Relaxed point defects in TiSiTc2 (Fm-3m)

Each is one defect in a periodic cell, named by the atoms that it adds and removes. Nearby atoms may have rearranged, and its site needn't be the most stable one. Unless it was free, the lattice is the bulk crystal's, which may come from another functional.

One interstitial H atom (HSi8Tc16Ti8), relaxed in r2SCAN with the lattice free:
33
Lattice="0.0111 -6.0404 -6.042 -6.0459 -6.0293 0 -0.0111 6.0404 -6.042" pbc="T T T"
Tc -4.557 -4.502 -10.563
Tc -1.52 -1.508 -10.583
Si -6.045 -6.023 -9.072
Si -3.024 -3.016 -9.082
Ti -0.016 3.016 -9.05
Tc -4.53 -7.544 -7.564
Tc -4.514 -4.506 -7.569
Tc -1.518 -4.529 -7.566
Tc -4.544 -1.499 -7.557
Tc -1.501 -1.517 -7.6
Tc -1.52 1.501 -7.54
Si -6.034 -9.071 -6.049
Ti -3.018 -9.05 -6.049
Ti -5.947 -5.996 -6.049
Si -3.013 -6.034 -6.049
Ti -0.011 -6.035 -6.049
Si -6.049 -3.008 -6.049
Ti -3.019 -3.01 -6.049
H -1.581 -0.759 -6.049
Si -3.199 0.095 -6.049
Tc -1.52 1.501 -4.558
Tc -4.53 -7.544 -4.533
Tc -4.514 -4.506 -4.529
Tc -1.518 -4.529 -4.531
Tc -4.544 -1.499 -4.54
Tc -1.501 -1.517 -4.497
Si -6.045 -6.023 -3.026
Ti -3.021 -6.035 -3.022
Si -3.024 -3.016 -3.015
Ti -3.032 0.006 -3.033
Ti -0.016 3.016 -3.047
Tc -4.557 -4.502 -1.534
Tc -1.52 -1.508 -1.514
